Relaxed structures from a DFT study of these cases:
- an O vacancy with added S near the interface of amorphous SiO2 on amorphous InGaZnO4
- an O vacancy near the interface of amorphous SiO2 on amorphous InGaZnO4

They can include metastable forms and reference structures, such as a clean host or a free molecule. Learned potentials proposed many of the starting structures, and made any amorphous part.

A periodic cell (Ga20In20O149SSi35Zn20, charge +2), relaxed in r2SCAN:
245
Lattice="11 0 0 0 11 0 0 0 26.3236" pbc="T T T"
O 6.879 4.53 0.015
Si 9.324 10.066 0.135
O 4.729 10.257 0.121
O 7.63 9.943 0.205
O 6.719 1.873 0.408
O 9.771 0.525 0.533
O 1.546 7.451 0.514
Zn 8.841 2.126 0.553
O 4.645 3.728 0.592
Zn 0.438 5.771 0.564
Ga 6.283 0.135 0.728
O 2.153 2.469 0.731
O 2.08 10.377 0.81
In 5.389 5.784 0.915
O 9.529 5.998 0.991
O 6.588 7.484 1.176
O 10.003 9.005 1.196
In 8.589 7.558 1.847
Zn 3.022 3.836 1.947
Ga 0.931 8.702 1.873
In 1.907 0.964 2.181
O 9.086 3.186 2.163
O 1.084 4.697 2.178
O 6.066 10.781 2.506
Zn 4.613 9.352 2.626
O 4.299 5.389 2.688
Ga 10.723 3.569 2.838
O 2.724 8.426 2.831
O 0.026 7.433 3.083
O 0.754 10.227 3.131
O 6.038 2.817 3.187
O 3.517 10.903 3.331
O 0.517 2.007 3.384
Zn 7.88 2.392 3.38
O 3.191 2.522 3.459
Zn 3.679 6.975 3.749
O 8.174 8.49 3.676
Ga 5.545 4.481 3.772
Zn 0.866 5.857 3.84
Zn 7.418 10.237 3.836
O 7.009 5.599 3.907
In 5.044 1.181 3.994
Ga 2.261 9.798 4.148
O 8.566 0.782 4.219
O 5.15 8.223 4.223
O 10.39 4.468 4.494
In 10.65 0.544 4.598
Zn 6.843 7.379 4.827
In 9.983 8.071 4.755
O 2.418 6.114 4.982
Ga 2.566 2.144 5.157
In 8.411 4.865 5.29
O 6.211 10.892 5.297
O 1.763 0.503 5.426
O 4.771 4.556 5.452
O 7.276 3.107 5.646
O 2.705 8.965 5.707
O 10.617 9.754 5.678
O 4.274 1.839 5.946
O 8.642 6.876 5.865
Zn 5.046 9.324 5.917
O 0.216 6.999 6.173
In 7.863 1.145 6.344
O 1.842 3.478 6.293
Zn 10.829 3.49 6.257
Ga 3.142 4.9 6.267
O 10.066 1.685 6.356
Ga 1.948 7.48 6.527
Ga 5.637 3.441 6.713
O 6.185 7.913 6.85
O 9.415 4.606 7.216
In 2.099 10.414 7.262
O 3.217 6.374 7.435
Ga 9.999 6.42 7.448
Zn 10.049 10.075 7.443
O 8.189 10.27 7.407
O 4.323 10.084 7.614
Ga 4.549 0.91 7.7
O 6.155 1.794 7.678
O 6.487 4.877 7.736
O 3.958 3.846 7.866
Zn 5.251 6.536 7.903
Ga 7.456 8.671 7.936
O 1.692 8.53 8.195
O 2.793 1.192 8.286
Zn 10.357 1.609 8.402
Ga 2.361 2.968 8.411
O 0.394 10.929 8.412
O 8.479 2.154 8.53
O 8.78 7.439 8.524
Ga 7.959 3.989 8.557
O 0.42 6.031 8.729
O 0.543 3.146 8.793
In 2.339 6.904 9.435
Ga 6.825 1.501 9.519
O 4.584 7.508 9.545
Zn 4.805 4.032 9.75
Ga 10.822 4.586 9.719
O 6.945 9.055 9.692
O 5.091 0.661 9.755
O 8.972 4.949 9.833
In 4.826 9.548 9.831
O 6.617 3.351 9.971
Zn 0.931 9.653 9.989
O 3.102 3.043 10.221
Ga 8.379 6.674 10.197
O 3.627 5.514 10.588
O 2.859 10.096 10.726
O 10.328 10.543 10.715
In 3.111 1.115 10.882
O 7.694 0.84 11.019
In 8.418 9.808 11.007
O 6.684 6.13 11.139
O 1.442 8.014 11.057
O 0.629 5.043 11.311
O 9.792 2.747 11.429
Ga 4.827 6.735 11.412
O 9.225 7.671 11.428
Zn 2.466 4.255 11.585
Ga 10.515 1.066 11.755
O 1.26 1.627 11.925
In 7.744 2.884 11.874
O 4.774 8.536 12.041
In 0.188 6.975 12.354
O 5.704 2.647 12.48
S 7.441 5.402 12.521
Zn 10.855 3.897 12.716
In 2.707 9.038 12.746
O 3.604 1.043 12.947
O 7.565 9.453 12.868
O 4.45 5.83 13.14
O 9.85 0.101 13.282
Si 5.057 1.532 13.521
O 2.319 4.328 13.479
O 2.112 7.049 13.486
Zn 8.469 7.824 13.486
O 5.933 0.167 13.627
O 10.253 5.575 13.633
Ga 5.753 9.227 13.574
Zn 7.874 0.292 13.678
O 10.381 8.457 13.657
O 1.299 10.318 13.75
Si 2.985 5.75 13.948
In 1.79 1.596 14.001
O 8.2 2.211 13.968
O 10.862 2.623 14.138
In 5.566 4.225 14.149
Si 10.74 9.965 14.094
O 6.564 7.8 14.48
O 4.034 9.295 14.496
O 4.87 2.423 14.836
Si 9.455 2.604 14.96
Si 9.781 5.541 15.19
O 8.643 6.715 15.373
O 9.117 4.103 15.477
O 3.404 5.692 15.514
O 6.408 5.297 15.591
O 10.284 10.134 15.64
Si 6.989 6.766 15.662
O 2.057 1.968 15.928
O 0.042 5.769 16.145
Si 4.028 9.71 16.096
O 9.627 1.616 16.215
O 5.342 10.626 16.271
O 2.706 10.509 16.538
O 7.841 10.799 16.481
Si 9.436 0.07 16.653
O 4.376 3.786 17.04
Si 3.55 5.156 17.057
O 6.662 7.388 17.109
O 4.231 8.445 17.058
Si 2.433 1.012 17.151
Si 6.46 0.222 17.258
O 6.273 1.825 17.374
O 2.054 4.963 17.65
Si 0.546 5.55 17.661
Si 4.929 2.567 17.933
Si 5.25 7.515 17.906
O 3.751 1.462 17.993
O 4.42 6.137 18.008
O 1.232 0.978 18.224
O 9.904 10.793 18.158
O 0.545 7.026 18.32
O 10.54 4.572 18.472
O 6.4 10.582 18.742
Si 10.883 0.739 19.052
O 10.026 2.094 19.282
O 5.697 8.119 19.345
O 5.331 3.134 19.4
O 2.579 8.127 19.64
Si 10.306 3.604 19.753
Si 1.131 7.405 19.765
Si 5.83 9.643 19.926
O 3.106 4.036 20.419
O 4.308 9.997 20.37
O 0.243 0.053 20.457
O 0.135 8.419 20.533
O 1.318 6.047 20.613
O 0.636 3.53 20.654
Si 4.686 3.882 20.664
O 9.094 4.154 20.703
O 5.246 5.393 20.87
Si 3.303 8.853 20.906
Si 1.756 4.578 21.093
Si 0.577 9.757 21.348
O 6.707 9.79 21.269
O 2.145 9.611 21.742
O 4.032 7.686 21.787
O 4.949 3.034 22.016
Si 4.995 6.423 22.091
Si 8.811 3.975 22.285
O 7.527 3.041 22.538
O 6.463 6.966 22.462
O 1.912 4.662 22.695
O 10.786 9.868 22.731
Si 6.713 10.376 22.799
O 6.04 0.845 22.871
O 8.886 8.048 22.887
Si 6.089 2.442 22.988
O 10.155 3.419 22.993
O 8.531 5.407 23.072
O 8.286 10.607 23.16
O 4.358 5.556 23.34
Si 7.841 6.887 23.252
Si 9.412 9.493 23.439
Si 2.913 5.024 23.892
O 6.022 9.392 23.861
O 5.763 2.891 24.521
Si 10.568 3.408 24.561
O 2.335 6.303 24.725
O 0.732 2.317 24.821
O 2.968 3.666 24.802
O 7.563 6.925 24.867
O 9.713 9.44 25.021
O 2.989 0.885 25.144
O 2.832 9.05 25.07
O 10.895 4.892 25.18
O 9.123 3.135 25.3
Si 2.242 2.335 25.426
In 8.699 5.237 25.608
In 6.156 8.437 25.629
Si 2.739 7.535 25.692
Si 3.14 10.432 25.898
Si 5.945 3.195 26.093
O 4.292 7.245 26.177

A periodic cell (Ga20In20O149SSi35Zn20, charge +2), relaxed in r2SCAN:
245
Lattice="11 0 0 0 11 0 0 0 26.3236" pbc="T T T"
O 6.885 4.533 0.014
Si 9.332 10.068 0.132
O 4.744 10.263 0.1
O 7.638 9.945 0.202
O 6.731 1.876 0.416
O 9.781 0.527 0.525
Zn 8.853 2.127 0.549
O 1.549 7.457 0.508
O 4.652 3.728 0.592
Zn 0.44 5.776 0.564
Ga 6.291 0.136 0.726
O 2.16 2.476 0.727
O 2.097 10.386 0.807
In 5.391 5.788 0.909
O 9.53 6.005 0.985
O 6.587 7.489 1.171
O 10.007 9.007 1.196
In 8.586 7.563 1.84
Zn 3.025 3.84 1.947
Ga 0.935 8.7 1.873
In 1.912 0.968 2.177
O 9.091 3.191 2.157
O 1.085 4.701 2.178
O 6.066 10.779 2.502
Zn 4.617 9.352 2.633
O 4.303 5.392 2.685
Ga 10.726 3.571 2.836
O 2.731 8.428 2.828
O 0.032 7.432 3.08
O 0.757 10.226 3.127
O 6.039 2.819 3.185
O 3.52 10.905 3.331
O 0.518 2.007 3.378
Zn 7.881 2.395 3.369
O 3.189 2.523 3.456
Zn 3.68 6.976 3.749
O 8.175 8.492 3.671
Ga 5.547 4.484 3.77
Zn 0.866 5.856 3.845
Zn 7.421 10.241 3.833
O 7.012 5.602 3.906
In 5.046 1.183 3.993
Ga 2.263 9.8 4.146
O 8.567 0.788 4.213
O 5.152 8.222 4.229
O 10.392 4.464 4.496
In 10.65 0.547 4.596
In 9.985 8.076 4.746
Zn 6.847 7.381 4.829
O 2.42 6.113 4.982
Ga 2.563 2.143 5.154
In 8.414 4.865 5.288
O 6.215 10.893 5.293
O 1.757 0.503 5.422
O 4.772 4.556 5.449
O 7.276 3.111 5.644
O 2.698 8.968 5.705
O 10.602 9.76 5.679
O 4.269 1.838 5.94
O 8.646 6.878 5.859
Zn 5.049 9.326 5.92
O 0.218 7.004 6.162
In 7.865 1.151 6.339
O 1.841 3.479 6.292
Zn 10.825 3.486 6.265
Ga 3.144 4.9 6.267
O 10.067 1.679 6.363
Ga 1.95 7.481 6.525
Ga 5.637 3.443 6.71
O 6.191 7.918 6.856
O 9.418 4.614 7.217
In 2.081 10.412 7.262
O 3.222 6.377 7.433
Ga 9.995 6.433 7.434
Zn 10.035 10.085 7.443
O 8.174 10.285 7.425
O 4.319 10.079 7.612
Ga 4.536 0.906 7.696
O 6.146 1.79 7.663
O 6.487 4.88 7.734
O 3.956 3.846 7.862
Zn 5.255 6.537 7.9
Ga 7.452 8.681 7.95
O 1.692 8.531 8.191
O 2.776 1.189 8.264
Zn 10.347 1.61 8.427
Ga 2.357 2.964 8.4
O 0.375 10.922 8.431
O 8.472 2.166 8.52
O 8.783 7.446 8.52
Ga 7.954 3.997 8.563
O 0.429 6.05 8.714
O 0.539 3.154 8.789
In 2.348 6.916 9.433
Ga 6.807 1.501 9.489
O 4.59 7.5 9.551
O 5.069 0.664 9.739
Ga 10.823 4.612 9.687
O 6.952 9.04 9.715
Zn 4.794 4.028 9.751
O 8.973 4.96 9.832
In 4.828 9.547 9.83
O 6.605 3.347 9.967
Zn 0.928 9.658 10.011
O 3.099 3.032 10.208
Ga 8.371 6.689 10.195
O 3.606 5.511 10.597
O 2.862 10.094 10.722
O 10.355 10.555 10.78
In 3.099 1.11 10.903
O 7.652 0.818 10.979
In 8.426 9.831 11.032
O 6.686 6.112 11.145
O 1.44 8.005 11.06
O 0.594 5.039 11.314
O 9.763 2.687 11.429
Ga 4.827 6.718 11.415
O 9.216 7.68 11.432
Zn 2.406 4.244 11.546
Ga 10.571 1.055 11.854
In 7.726 2.817 11.868
O 1.284 1.715 11.962
O 4.77 8.519 12.046
In 0.176 6.987 12.366
O 5.716 2.642 12.5
S 7.466 5.371 12.507
Zn 10.687 3.924 12.658
In 2.705 9.012 12.753
O 7.567 9.474 12.893
O 3.599 1.071 12.962
O 4.466 5.786 13.138
O 9.855 0.099 13.348
Si 5.056 1.529 13.534
O 2.379 4.231 13.478
O 2.117 6.961 13.46
Zn 8.461 7.827 13.49
O 10.225 5.585 13.644
Ga 5.755 9.22 13.572
O 5.933 0.171 13.653
O 10.353 8.437 13.686
O 1.306 10.24 13.693
Zn 7.884 0.263 13.813
Si 3.009 5.692 13.944
In 1.922 2.005 14.006
O 8.2 2.207 13.996
O 10.853 2.692 14.123
In 5.628 4.216 14.148
Si 10.775 9.942 14.109
O 6.574 7.769 14.45
O 4.05 9.268 14.5
O 4.827 2.444 14.832
Si 9.464 2.616 14.972
Si 9.773 5.543 15.21
O 8.641 6.713 15.416
O 9.106 4.106 15.505
O 3.402 5.644 15.512
O 6.399 5.297 15.619
Si 6.987 6.766 15.667
O 10.338 10.114 15.669
O 2.029 2.044 15.982
O 0.054 5.76 16.141
Si 4.028 9.721 16.087
O 9.677 1.615 16.209
O 5.366 10.606 16.265
O 7.867 10.821 16.425
O 2.717 10.556 16.486
Si 9.473 0.068 16.644
Si 2.431 1.032 17.148
O 4.393 3.78 17.069
Si 3.557 5.141 17.065
O 6.632 7.429 17.087
O 4.193 8.472 17.08
Si 6.487 0.212 17.239
O 6.28 1.813 17.369
O 2.06 4.952 17.656
Si 0.556 5.551 17.661
Si 4.941 2.551 17.949
Si 5.229 7.535 17.901
O 3.756 1.453 17.999
O 4.415 6.148 17.997
O 1.236 0.945 18.227
O 9.885 10.802 18.167
O 0.569 7.032 18.311
O 10.541 4.586 18.475
O 6.449 10.562 18.72
Si 10.882 0.737 19.056
O 10.039 2.103 19.277
O 5.698 8.119 19.341
O 5.352 3.107 19.418
O 2.602 8.144 19.628
Si 10.311 3.612 19.752
Si 1.161 7.41 19.754
Si 5.855 9.644 19.913
O 3.115 4.007 20.415
O 4.336 10.013 20.358
O 0.229 0.053 20.465
O 0.162 8.416 20.529
O 1.362 6.05 20.593
O 0.64 3.543 20.654
Si 4.696 3.87 20.669
O 9.098 4.157 20.703
O 5.237 5.39 20.862
Si 3.326 8.871 20.893
Si 1.774 4.577 21.084
Si 0.593 9.757 21.346
O 6.732 9.793 21.256
O 2.167 9.633 21.724
O 4.049 7.701 21.776
O 4.959 3.037 22.03
Si 5.002 6.428 22.08
Si 8.82 3.977 22.286
O 6.477 6.961 22.44
O 7.538 3.042 22.542
O 1.927 4.669 22.686
O 10.812 9.849 22.736
Si 6.738 10.375 22.788
O 6.059 0.843 22.866
O 8.896 8.045 22.884
Si 6.103 2.439 22.994
O 10.166 3.424 22.991
O 8.539 5.408 23.075
O 8.31 10.608 23.147
Si 7.846 6.888 23.247
O 4.367 5.571 23.336
Si 9.429 9.488 23.436
O 6.048 9.384 23.845
Si 2.923 5.034 23.887
O 5.775 2.882 24.527
Si 10.577 3.414 24.56
O 2.339 6.313 24.716
O 0.742 2.324 24.818
O 2.978 3.678 24.799
O 7.56 6.926 24.86
O 9.72 9.437 25.02
O 2.999 0.894 25.138
O 2.837 9.058 25.064
O 10.902 4.898 25.178
O 9.132 3.138 25.297
Si 2.252 2.345 25.423
In 8.703 5.241 25.601
In 6.157 8.444 25.623
Si 2.742 7.543 25.686
Si 3.151 10.44 25.89
Si 5.955 3.196 26.097
O 4.294 7.251 26.172

A periodic cell (Ga20In20O149SSi35Zn20, charge +2), relaxed in r2SCAN:
245
Lattice="11 0 0 0 11 0 0 0 26.3236" pbc="T T T"
O 6.89 4.547 0.014
Si 9.32 10.088 0.106
O 4.724 10.291 0.136
O 7.627 9.979 0.198
O 9.781 0.558 0.433
O 6.728 1.904 0.402
Zn 8.854 2.155 0.544
O 1.566 7.484 0.507
O 4.645 3.759 0.57
Zn 0.462 5.806 0.553
Ga 6.283 0.17 0.725
O 2.155 2.513 0.724
O 2.058 10.412 0.807
In 5.419 5.811 0.914
O 9.559 6.04 0.99
O 6.646 7.491 1.165
O 10.018 9.059 1.182
Zn 3.034 3.89 1.946
In 8.642 7.593 1.886
Ga 0.941 8.764 1.855
O 9.112 3.233 2.135
In 1.893 1.016 2.179
O 1.107 4.758 2.173
O 6.08 10.845 2.506
Zn 4.633 9.425 2.629
O 4.337 5.433 2.683
Ga 10.742 3.632 2.829
O 2.745 8.487 2.807
O 0.014 7.507 3.07
O 6.068 2.884 3.204
O 0.747 10.276 3.151
O 3.519 10.979 3.304
O 0.518 2.062 3.375
Zn 7.91 2.463 3.374
O 3.203 2.596 3.456
Zn 3.716 7.035 3.714
O 8.203 8.589 3.671
Ga 5.593 4.554 3.784
Zn 0.867 5.94 3.847
Zn 7.433 10.329 3.849
O 7.055 5.675 3.89
In 5.044 1.256 3.994
Ga 2.28 9.855 4.116
O 8.589 0.869 4.24
O 5.172 8.287 4.218
O 10.412 4.55 4.472
In 10.672 0.633 4.665
Zn 6.878 7.459 4.818
In 10.017 8.205 4.761
O 2.462 6.179 4.937
Ga 2.568 2.251 5.155
In 8.461 4.96 5.299
O 6.206 10.972 5.285
O 1.774 0.608 5.419
O 4.828 4.65 5.467
O 7.315 3.225 5.679
O 2.703 9.064 5.687
O 8.659 6.968 5.833
O 10.589 9.864 5.773
O 4.271 1.939 5.941
Zn 5.068 9.398 5.91
O 0.267 7.036 6.096
O 10.119 1.871 6.338
O 1.879 3.595 6.297
Zn 10.873 3.659 6.274
Ga 3.188 4.998 6.256
In 7.92 1.256 6.356
Ga 1.98 7.558 6.466
Ga 5.669 3.539 6.737
O 6.245 8.002 6.856
In 2.022 10.521 7.238
O 9.467 4.785 7.264
O 3.255 6.487 7.385
Ga 10.041 6.634 7.446
O 8.157 10.524 7.524
Zn 10.027 9.849 7.624
O 4.285 10.179 7.561
Ga 4.534 1.002 7.662
O 6.148 1.888 7.664
O 6.484 4.924 7.841
O 3.991 3.963 7.9
Ga 7.537 8.809 7.893
Zn 5.323 6.653 7.96
O 1.66 8.624 8.15
O 2.774 1.286 8.286
O 9.246 8.105 8.272
Zn 10.38 1.675 8.354
Ga 2.414 3.083 8.437
O 8.507 2.254 8.499
O 0.336 10.991 8.458
Ga 7.99 4.059 8.583
O 0.481 6.155 8.723
O 0.59 3.238 8.832
Ga 6.857 1.51 9.44
In 2.375 7.01 9.366
O 4.477 7.621 9.5
Ga 10.842 4.724 9.631
O 6.893 9.041 9.627
O 5.073 0.723 9.701
In 4.817 9.631 9.7
Zn 4.955 4.2 9.781
O 9.006 5.012 9.835
Zn 0.943 9.636 9.923
O 6.695 3.298 10.09
O 3.176 3.103 10.253
O 3.52 5.623 10.589
O 2.846 10.115 10.669
In 3.084 1.139 10.794
O 6.339 5.939 10.794
O 7.622 0.711 10.926
Ga 8.105 6.171 10.947
In 8.383 9.712 10.9
O 10.369 10.315 10.873
O 1.454 8.008 11.064
Ga 4.821 6.762 11.348
O 9.781 2.409 11.428
O 0.498 5.009 11.382
Zn 2.442 4.338 11.519
O 9.138 7.563 11.494
Ga 10.619 0.812 11.903
In 7.784 2.612 11.932
O 1.272 1.672 12.063
O 4.76 8.502 12.073
In 0.155 6.968 12.283
Zn 10.946 3.525 12.489
In 2.72 8.989 12.672
O 3.668 0.973 12.813
O 5.852 2.688 12.783
O 7.527 9.488 12.825
S 8.182 5.095 13.011
O 4.46 5.717 13.173
Si 5.033 1.453 13.544
O 2.355 4.193 13.456
O 2.053 6.894 13.453
Zn 8.468 7.939 13.504
O 9.92 10.942 13.452
Ga 5.751 9.182 13.571
O 9.767 5.374 13.675
O 5.949 0.147 13.773
O 10.364 8.253 13.771
O 1.337 10.059 13.763
Zn 7.927 0.149 13.864
Si 2.983 5.661 13.927
In 2.077 2.011 14.071
O 8.305 2.035 14.059
O 10.919 2.743 14.21
Si 10.819 9.773 14.2
In 5.383 4.123 14.366
O 6.71 7.729 14.434
O 4.075 9.196 14.513
O 4.444 2.319 14.789
Si 9.544 2.482 15.032
Si 9.618 5.354 15.407
O 3.38 5.56 15.505
O 6.335 5.272 15.633
O 9.06 3.892 15.718
O 8.607 6.567 15.713
Si 6.96 6.725 15.707
O 10.336 9.894 15.753
O 1.904 2.011 16.052
O 0.057 5.605 16.057
Si 4.011 9.664 16.09
O 9.823 1.434 16.215
O 5.381 10.482 16.327
O 2.727 10.56 16.436
O 7.887 10.76 16.456
Si 9.506 10.924 16.688
O 4.422 3.738 17.02
Si 3.54 5.083 17.069
O 6.51 7.447 17.061
O 4.062 8.416 17.1
Si 2.397 0.987 17.172
Si 6.498 0.148 17.258
O 6.249 1.755 17.322
O 2.047 4.854 17.639
Si 0.555 5.477 17.614
Si 4.932 2.504 17.941
Si 5.132 7.516 17.914
O 3.728 1.435 18.001
O 4.37 6.096 18.011
O 0.586 6.979 18.216
O 9.878 10.702 18.227
O 1.249 0.805 18.286
O 10.521 4.552 18.445
O 6.462 10.556 18.76
Si 10.868 0.672 19.087
O 10.054 2.063 19.236
O 5.646 8.108 19.333
O 5.34 3.088 19.392
O 2.589 8.114 19.577
Si 10.31 3.571 19.73
Si 1.145 7.383 19.678
Si 5.826 9.628 19.926
O 4.299 9.999 20.336
O 3.115 4 20.413
O 0.143 8.398 20.44
O 0.173 0.037 20.527
O 1.332 6.022 20.519
O 0.645 3.518 20.623
Si 4.697 3.849 20.66
O 9.094 4.106 20.676
O 5.251 5.365 20.84
Si 3.301 8.836 20.856
Si 1.762 4.571 21.064
Si 0.562 9.7 21.333
O 6.687 9.764 21.272
O 4.025 7.664 21.729
O 2.138 9.576 21.692
O 4.968 3.006 22.007
Si 4.99 6.406 22.055
Si 8.816 3.954 22.266
O 6.449 6.961 22.425
O 7.546 3.004 22.521
O 1.902 4.709 22.663
O 10.813 9.743 22.738
Si 6.733 10.362 22.799
O 6.056 0.828 22.888
O 8.865 8.018 22.852
Si 6.107 2.427 22.993
O 10.17 3.43 22.977
O 8.511 5.39 23.016
O 8.318 10.588 23.105
Si 7.822 6.859 23.224
O 4.352 5.549 23.302
Si 9.407 9.445 23.422
Si 2.905 5.047 23.872
O 6.058 9.377 23.866
O 5.776 2.907 24.512
Si 10.57 3.436 24.552
O 2.358 6.334 24.712
O 0.729 2.341 24.817
O 2.959 3.685 24.771
O 7.551 6.899 24.837
O 9.67 9.398 25.008
O 2.987 0.911 25.147
O 2.845 9.079 25.073
O 10.904 4.922 25.164
O 9.123 3.171 25.285
Si 2.239 2.362 25.423
In 8.712 5.265 25.629
In 6.193 8.447 25.643
Si 2.762 7.562 25.69
Si 3.138 10.46 25.907
Si 5.95 3.221 26.086
O 4.316 7.269 26.171

A periodic cell (Ga20In20O149SSi35Zn20, charge +3, net moment 1 μB), relaxed in r2SCAN:
245
Lattice="11 0 0 0 11 0 0 0 26.3236" pbc="T T T"
O 6.895 4.538 0.003
Si 9.308 10.084 0.108
O 7.622 9.97 0.179
O 4.715 10.261 0.158
O 6.732 1.891 0.421
O 9.749 0.551 0.521
O 1.557 7.46 0.517
Zn 8.83 2.157 0.62
O 4.658 3.75 0.596
Zn 0.457 5.785 0.57
Ga 6.277 0.155 0.725
O 2.169 2.491 0.742
O 2.047 10.384 0.822
In 5.416 5.801 0.91
O 9.542 6.006 0.995
O 6.626 7.493 1.173
O 10.004 9.042 1.174
In 8.623 7.573 1.878
Ga 0.948 8.744 1.856
Zn 3.035 3.87 1.955
In 1.897 0.996 2.192
O 9.078 3.206 2.216
O 1.092 4.732 2.186
O 6.074 10.815 2.506
Zn 4.629 9.394 2.616
O 4.326 5.422 2.682
O 2.753 8.457 2.817
Ga 10.736 3.614 2.863
O 0.013 7.49 3.069
O 6.039 2.86 3.187
O 0.745 10.24 3.169
O 3.515 10.941 3.316
O 0.49 2.024 3.368
Zn 7.879 2.479 3.503
O 3.175 2.554 3.459
Zn 3.717 7.006 3.729
O 8.206 8.571 3.669
Ga 5.579 4.534 3.773
Zn 7.421 10.299 3.843
O 7.042 5.654 3.908
Zn 0.861 5.923 3.854
In 5.034 1.227 3.986
Ga 2.283 9.816 4.127
O 5.177 8.265 4.238
O 8.58 0.827 4.264
O 10.405 4.536 4.494
In 10.672 0.598 4.668
Zn 6.879 7.439 4.84
In 10.018 8.193 4.759
O 2.455 6.157 4.949
Ga 2.569 2.219 5.171
In 8.443 4.953 5.332
O 6.198 10.925 5.277
O 1.766 0.574 5.439
O 4.803 4.596 5.447
O 7.33 3.163 5.607
O 2.707 9.024 5.703
O 8.645 6.971 5.834
O 10.612 9.84 5.801
O 4.271 1.894 5.937
Zn 5.057 9.356 5.932
O 0.25 7.031 6.099
O 10.136 1.837 6.348
O 1.878 3.565 6.298
Zn 10.878 3.651 6.288
Ga 3.188 4.97 6.272
In 7.92 1.219 6.372
Ga 1.971 7.513 6.468
Ga 5.664 3.502 6.714
O 6.234 7.974 6.889
In 2.034 10.479 7.244
O 9.467 4.768 7.252
O 3.22 6.455 7.407
Ga 10.038 6.611 7.461
O 8.158 10.496 7.532
O 6.15 1.848 7.633
Zn 10.017 9.794 7.626
O 4.292 10.15 7.565
Ga 4.527 0.973 7.67
O 6.523 4.914 7.722
O 3.996 3.92 7.886
Ga 7.522 8.792 7.926
Zn 5.343 6.614 8.037
O 1.613 8.642 8.181
O 2.746 1.239 8.264
Zn 10.351 1.704 8.347
O 9.235 8.082 8.287
Ga 2.406 3.044 8.434
O 8.494 2.254 8.474
O 0.25 10.988 8.542
Ga 7.954 4.059 8.596
O 0.474 6.127 8.698
O 0.576 3.225 8.798
Ga 6.86 1.481 9.414
In 2.337 6.969 9.391
O 4.408 7.617 9.494
Ga 10.824 4.703 9.633
O 5.077 0.703 9.694
O 6.895 9.042 9.659
Zn 4.895 4.154 9.803
O 8.986 5.049 9.803
In 4.82 9.599 9.751
O 6.661 3.291 10.007
Zn 1.005 9.611 9.968
O 3.181 3.069 10.227
O 3.49 5.581 10.596
O 6.286 6.028 10.566
O 2.868 10.111 10.699
O 10.401 10.433 10.761
O 7.689 0.701 10.882
In 3.134 1.13 10.858
Ga 8.056 6.197 10.914
In 8.389 9.673 10.97
O 1.425 8.016 11.084
O 0.533 5.015 11.32
O 9.742 2.595 11.414
Ga 4.783 6.721 11.368
Zn 2.379 4.263 11.516
O 9.091 7.563 11.518
Ga 10.606 1.012 11.79
O 1.298 1.693 11.913
In 7.713 2.61 11.891
O 4.762 8.487 12.061
In 0.183 6.936 12.355
O 5.737 2.599 12.6
Zn 10.654 3.849 12.628
In 2.721 8.983 12.733
S 7.728 4.996 12.84
O 3.595 1.019 12.934
O 7.573 9.451 12.898
O 4.492 5.697 13.138
O 9.885 10.976 13.207
O 2.133 6.909 13.438
O 2.364 4.186 13.458
Si 5.034 1.451 13.561
Zn 8.51 7.875 13.592
Ga 5.748 9.15 13.572
O 5.921 0.105 13.664
O 10.207 5.529 13.658
O 10.412 8.375 13.706
O 1.346 10.22 13.699
Zn 7.892 0.15 13.854
Si 3.023 5.64 13.925
In 1.94 1.992 13.959
O 8.238 2.031 14.055
O 10.857 2.624 14.11
Si 10.817 9.9 14.076
In 5.563 4.143 14.261
O 6.622 7.693 14.417
O 4.059 9.208 14.519
O 4.739 2.347 14.867
Si 9.486 2.537 14.995
Si 9.76 5.471 15.24
O 9.1 4.026 15.509
O 3.405 5.577 15.499
O 8.642 6.648 15.467
O 10.303 10.113 15.604
O 6.362 5.264 15.684
Si 6.982 6.719 15.684
O 2.074 2.043 15.956
O 0.057 5.681 16.145
Si 4.032 9.689 16.095
O 9.741 1.583 16.26
O 5.374 10.57 16.276
O 7.877 10.806 16.434
O 2.723 10.55 16.465
Si 9.484 0.035 16.651
Si 2.448 1.015 17.138
O 4.408 3.751 17.067
Si 3.561 5.111 17.066
O 6.609 7.446 17.066
O 4.165 8.461 17.115
Si 6.489 0.184 17.252
O 6.282 1.786 17.374
O 2.069 4.915 17.661
Si 0.56 5.501 17.672
Si 5.218 7.519 17.908
O 3.757 1.435 18
Si 4.951 2.53 17.963
O 4.42 6.123 17.988
O 1.218 0.967 18.171
O 9.92 10.738 18.16
O 0.558 6.988 18.306
O 10.553 4.53 18.489
O 6.45 10.537 18.73
Si 10.892 0.709 19.043
O 10.033 2.056 19.291
O 5.702 8.09 19.346
O 5.346 3.085 19.431
O 2.588 8.091 19.636
Si 10.315 3.566 19.773
Si 1.138 7.373 19.756
Si 5.841 9.618 19.919
O 4.313 9.978 20.336
O 0.305 0.027 20.429
O 3.111 4.013 20.414
O 0.147 8.396 20.52
O 1.311 6.013 20.6
O 0.643 3.493 20.678
Si 4.689 3.858 20.678
O 9.101 4.118 20.718
O 5.252 5.369 20.868
Si 3.318 8.829 20.891
Si 1.763 4.553 21.097
Si 0.6 9.73 21.335
O 6.702 9.776 21.267
O 2.163 9.578 21.739
O 4.056 7.673 21.775
O 4.936 3.025 22.039
Si 5.013 6.409 22.084
Si 8.811 3.96 22.3
O 6.484 6.952 22.443
O 7.518 3.042 22.559
O 1.93 4.66 22.697
O 10.791 9.872 22.703
Si 6.712 10.37 22.794
O 6.037 0.837 22.87
O 8.902 8.045 22.876
Si 6.082 2.432 23.002
O 10.143 3.393 23.022
O 8.549 5.401 23.08
O 8.287 10.606 23.137
Si 7.856 6.885 23.242
O 4.377 5.557 23.343
Si 9.418 9.498 23.414
Si 2.933 5.025 23.894
O 6.027 9.385 23.86
O 5.758 2.874 24.536
Si 10.582 3.401 24.58
O 2.35 6.301 24.733
O 0.75 2.321 24.837
O 2.986 3.669 24.806
O 7.577 6.934 24.857
O 9.719 9.471 24.999
O 2.833 9.057 25.084
O 2.996 0.887 25.168
O 10.898 4.903 25.176
Si 2.261 2.344 25.44
O 9.159 3.14 25.365
In 8.708 5.259 25.601
In 6.17 8.442 25.631
Si 2.753 7.538 25.696
Si 3.13 10.434 25.92
Si 5.952 3.206 26.098
O 4.309 7.256 26.177
